Relaxed structures from a DFT study of MoO2Cl2 adsorbed on Ge(100)-(2×1), with one Cl on each dimer atom

They can include metastable forms and reference structures, such as a clean host or a free molecule. Learned potentials proposed many of the starting structures, and made any amorphous part.

A slab (Cl10Ge56H16MoO2), relaxed in r2SCAN+rVV10 with the first 32 atoms held:
85
Lattice="11.3135 0 0 0 11.3135 0 0 0 32" pbc="T T F"
H 3.676 0.848 5.005
H 9.331 0.846 5
H 4.809 1.98 5.005
H 10.467 1.982 5
H 0.846 3.675 5
H 6.505 3.676 5.005
H 1.982 4.811 5
H 7.637 4.809 5.005
H 3.675 6.503 5
H 9.333 6.505 5.005
H 4.811 7.639 5
H 10.465 7.637 5.005
H 0.848 9.333 5.005
H 6.503 9.331 5
H 1.98 10.465 5.005
H 7.639 10.467 5
Ge 2.828 0 5.937
Ge 8.485 0 5.937
Ge 0 2.828 5.937
Ge 5.657 2.828 5.937
Ge 2.828 5.657 5.937
Ge 8.485 5.657 5.937
Ge 0 8.485 5.937
Ge 5.657 8.485 5.937
Ge 1.414 1.414 7.351
Ge 7.071 1.414 7.351
Ge 4.243 4.243 7.351
Ge 9.899 4.243 7.351
Ge 1.414 7.071 7.351
Ge 7.071 7.071 7.351
Ge 4.243 9.899 7.351
Ge 9.899 9.899 7.351
Ge 11.292 0.018 8.759
Ge 2.81 2.847 8.757
Ge 8.502 2.808 8.757
Ge 0.026 5.636 8.756
Ge 5.636 5.676 8.758
Ge 2.848 8.462 8.757
Ge 8.464 8.51 8.756
Ge 5.676 11.296 8.758
Ge 4.239 1.412 10.096
Ge 7.065 4.237 10.093
Ge 9.907 7.078 10.079
Ge 1.412 9.893 10.091
Ge 9.895 1.414 10.244
Ge 1.422 4.242 10.246
Ge 4.243 7.069 10.246
Ge 7.071 9.905 10.246
Ge 8.493 5.662 11.436
Ge 5.648 2.826 11.477
Ge 11.312 8.484 11.471
Ge 2.826 11.303 11.464
Ge 8.477 0.01 11.709
Ge 0.002 2.827 11.69
Ge 2.838 5.652 11.711
Ge 5.656 8.488 11.696
Ge 1.48 1.348 12.997
Ge 6.991 1.488 13.029
Ge 4.316 4.172 13.039
Ge 9.835 4.319 12.977
Ge 7.148 7.003 12.977
Ge 1.356 7.132 13.013
Ge 9.96 9.842 13.012
Ge 4.185 9.968 13.014
Ge 5.13 0.515 14.301
Ge 3.332 2.298 14.28
Ge 8.003 3.344 14.268
Ge 6.186 5.169 14.278
Ge 10.787 6.18 14.252
Ge 9.007 7.96 14.251
Ge 2.305 9.011 14.257
Ge 0.527 10.789 14.257
Cl 8.911 2.554 16.069
Cl 5.452 6.112 16.095
Cl 2.581 2.821 16.23
Cl 11.259 5.661 16.288
Cl 8.494 8.446 16.283
Cl 2.745 8.528 16.308
Cl 0.051 11.223 16.309
Cl 5.658 11.152 16.272
O 5.808 3.051 16.445
Mo 6.097 3.395 18.08
Cl 7.773 4.856 18.424
O 6.512 1.947 18.803
Cl 4.23 4.13 19.078

A slab (Cl10Ge56H16MoO2), relaxed in r2SCAN+rVV10 with the first 32 atoms held:
85
Lattice="11.3135 0 0 0 11.3135 0 0 0 32" pbc="T T F"
H 3.676 0.848 5.005
H 9.331 0.846 5
H 4.809 1.98 5.005
H 10.467 1.982 5
H 0.846 3.675 5
H 6.505 3.676 5.005
H 1.982 4.811 5
H 7.637 4.809 5.005
H 3.675 6.503 5
H 9.333 6.505 5.005
H 4.811 7.639 5
H 10.465 7.637 5.005
H 0.848 9.333 5.005
H 6.503 9.331 5
H 1.98 10.465 5.005
H 7.639 10.467 5
Ge 2.828 0 5.937
Ge 8.485 0 5.937
Ge 0 2.828 5.937
Ge 5.657 2.828 5.937
Ge 2.828 5.657 5.937
Ge 8.485 5.657 5.937
Ge 0 8.485 5.937
Ge 5.657 8.485 5.937
Ge 1.414 1.414 7.351
Ge 7.071 1.414 7.351
Ge 4.243 4.243 7.351
Ge 9.899 4.243 7.351
Ge 1.414 7.071 7.351
Ge 7.071 7.071 7.351
Ge 4.243 9.899 7.351
Ge 9.899 9.899 7.351
Ge 11.291 0.025 8.755
Ge 2.805 2.849 8.756
Ge 8.502 2.819 8.761
Ge 0.01 5.64 8.76
Ge 5.641 5.675 8.76
Ge 2.857 8.462 8.752
Ge 8.466 8.501 8.76
Ge 5.68 11.285 8.752
Ge 4.243 1.405 10.074
Ge 7.073 4.252 10.11
Ge 9.888 7.066 10.109
Ge 1.423 9.901 10.07
Ge 9.896 1.424 10.243
Ge 1.404 4.245 10.241
Ge 4.25 7.07 10.246
Ge 7.072 9.894 10.247
Ge 2.828 0 11.448
Ge 5.657 2.806 11.447
Ge 0.02 8.488 11.44
Ge 8.467 5.672 11.519
Ge 8.486 0.004 11.689
Ge 11.3 2.842 11.708
Ge 2.825 5.656 11.684
Ge 5.663 8.48 11.715
Ge 1.478 1.352 12.986
Ge 7.008 1.477 13.007
Ge 4.301 4.16 12.965
Ge 1.354 7.141 12.993
Ge 9.983 9.838 12.965
Ge 4.176 9.967 12.996
Ge 9.823 4.315 13.053
Ge 7.121 7.023 13.096
Ge 3.345 2.3 14.244
Ge 2.306 9.014 14.25
Ge 0.528 10.798 14.242
Ge 5.129 0.521 14.252
Ge 7.948 3.335 14.3
Ge 6.134 5.099 14.269
Ge 10.818 6.188 14.284
Ge 9.045 8.007 14.277
Cl 5.211 5.467 16.194
Cl 0.243 5.606 16.22
Cl 8.637 8.97 16.184
Cl 0.061 0.045 16.265
Cl 8.453 2.669 16.279
Cl 2.788 2.75 16.271
Cl 2.83 8.517 16.278
Cl 5.609 11.302 16.281
O 8.275 5.935 16.361
Mo 7.949 6.291 17.992
Cl 6.32 7.788 18.435
O 7.516 4.848 18.712
Cl 9.819 6.957 19.03

A slab (Cl10Ge56H16MoO2), relaxed in r2SCAN+rVV10 with the first 32 atoms held:
85
Lattice="11.3135 0 0 0 11.3135 0 0 0 32" pbc="T T F"
H 3.676 0.848 5.005
H 9.331 0.846 5
H 4.809 1.98 5.005
H 10.467 1.982 5
H 0.846 3.675 5
H 6.505 3.676 5.005
H 1.982 4.811 5
H 7.637 4.809 5.005
H 3.675 6.503 5
H 9.333 6.505 5.005
H 4.811 7.639 5
H 10.465 7.637 5.005
H 0.848 9.333 5.005
H 6.503 9.331 5
H 1.98 10.465 5.005
H 7.639 10.467 5
Ge 2.828 0 5.937
Ge 8.485 0 5.937
Ge 0 2.828 5.937
Ge 5.657 2.828 5.937
Ge 2.828 5.657 5.937
Ge 8.485 5.657 5.937
Ge 0 8.485 5.937
Ge 5.657 8.485 5.937
Ge 1.414 1.414 7.351
Ge 7.071 1.414 7.351
Ge 4.243 4.243 7.351
Ge 9.899 4.243 7.351
Ge 1.414 7.071 7.351
Ge 7.071 7.071 7.351
Ge 4.243 9.899 7.351
Ge 9.899 9.899 7.351
Ge 11.294 0.023 8.757
Ge 2.803 2.849 8.756
Ge 8.505 2.811 8.758
Ge 0.017 5.638 8.758
Ge 5.64 5.677 8.758
Ge 2.852 8.465 8.757
Ge 8.466 8.502 8.759
Ge 5.678 11.288 8.756
Ge 4.237 1.408 10.079
Ge 7.077 4.248 10.096
Ge 9.9 7.071 10.098
Ge 1.419 9.904 10.086
Ge 9.899 1.418 10.245
Ge 1.408 4.242 10.246
Ge 4.247 7.07 10.245
Ge 7.071 9.892 10.247
Ge 5.65 2.822 11.44
Ge 2.83 0.001 11.467
Ge 8.489 5.661 11.485
Ge 0.008 8.493 11.456
Ge 8.485 0 11.693
Ge 11.303 2.835 11.711
Ge 2.828 5.656 11.693
Ge 5.664 8.474 11.711
Ge 1.473 1.353 13.008
Ge 6.995 1.481 12.982
Ge 4.31 4.166 12.982
Ge 9.825 4.313 13.042
Ge 7.142 6.996 13.043
Ge 1.349 7.136 12.997
Ge 9.964 9.834 12.997
Ge 4.182 9.958 13.008
Ge 5.133 0.524 14.251
Ge 3.353 2.304 14.252
Ge 7.958 3.313 14.285
Ge 6.143 5.128 14.285
Ge 10.81 6.188 14.283
Ge 9.018 7.98 14.284
Ge 2.303 9.009 14.253
Ge 0.525 10.787 14.254
Cl 8.68 2.4 16.111
Cl 5.234 5.848 16.114
Cl 0.244 5.667 16.236
Cl 8.498 8.726 16.238
Cl 5.64 0.028 16.282
Cl 2.858 2.811 16.283
Cl 2.788 8.564 16.301
Cl 0.081 11.271 16.303
O 8.355 5.523 16.528
O 6.863 4.027 18.248
Mo 8.041 5.211 18.162
Cl 9.891 4.474 19.192
Cl 7.298 7.059 19.192

A slab (Cl10Ge56H16MoO2), relaxed in r2SCAN+rVV10 with the first 32 atoms held:
85
Lattice="11.3135 0 0 0 11.3135 0 0 0 32" pbc="T T F"
H 3.676 0.848 5.005
H 9.331 0.846 5
H 4.809 1.98 5.005
H 10.467 1.982 5
H 0.846 3.675 5
H 6.505 3.676 5.005
H 1.982 4.811 5
H 7.637 4.809 5.005
H 3.675 6.503 5
H 9.333 6.505 5.005
H 4.811 7.639 5
H 10.465 7.637 5.005
H 0.848 9.333 5.005
H 6.503 9.331 5
H 1.98 10.465 5.005
H 7.639 10.467 5
Ge 2.828 0 5.937
Ge 8.485 0 5.937
Ge 0 2.828 5.937
Ge 5.657 2.828 5.937
Ge 2.828 5.657 5.937
Ge 8.485 5.657 5.937
Ge 0 8.485 5.937
Ge 5.657 8.485 5.937
Ge 1.414 1.414 7.351
Ge 7.071 1.414 7.351
Ge 4.243 4.243 7.351
Ge 9.899 4.243 7.351
Ge 1.414 7.071 7.351
Ge 7.071 7.071 7.351
Ge 4.243 9.899 7.351
Ge 9.899 9.899 7.351
Ge 11.303 0.017 8.761
Ge 2.811 2.839 8.76
Ge 8.51 2.807 8.755
Ge 0.021 5.633 8.757
Ge 5.634 5.686 8.753
Ge 2.846 8.47 8.76
Ge 8.456 8.508 8.753
Ge 5.673 11.295 8.761
Ge 4.237 1.403 10.11
Ge 7.072 4.251 10.071
Ge 9.89 7.072 10.074
Ge 1.424 9.902 10.111
Ge 9.908 1.412 10.243
Ge 1.416 4.233 10.241
Ge 4.241 7.08 10.247
Ge 7.064 9.901 10.248
Ge 5.66 2.848 11.441
Ge 8.484 5.657 11.449
Ge 11.291 8.486 11.447
Ge 2.844 11.297 11.52
Ge 8.488 0.002 11.69
Ge 0.012 2.816 11.708
Ge 2.826 5.655 11.685
Ge 5.65 8.494 11.716
Ge 7.008 1.498 12.967
Ge 4.311 4.184 12.993
Ge 9.836 4.308 12.987
Ge 7.138 7.005 12.996
Ge 1.33 7.131 12.966
Ge 9.961 9.837 13.006
Ge 1.484 1.34 13.052
Ge 4.193 9.951 13.1
Ge 7.968 3.358 14.243
Ge 6.184 5.136 14.25
Ge 10.784 6.176 14.246
Ge 5.175 0.563 14.28
Ge 3.357 2.337 14.283
Ge 9.005 7.959 14.252
Ge 2.267 8.966 14.271
Ge 0.503 10.78 14.3
Cl 6.13 0.165 16.193
Cl 2.77 3.079 16.216
Cl 2.633 8.046 16.199
Cl 8.529 2.895 16.267
Cl 11.231 5.622 16.275
Cl 5.685 5.661 16.278
Cl 8.469 8.443 16.279
Cl 11.143 11.289 16.276
O 3.092 11.113 16.366
Mo 3.441 10.792 17.999
Cl 4.942 9.168 18.448
O 1.996 10.353 18.713
Cl 4.097 1.351 19.038
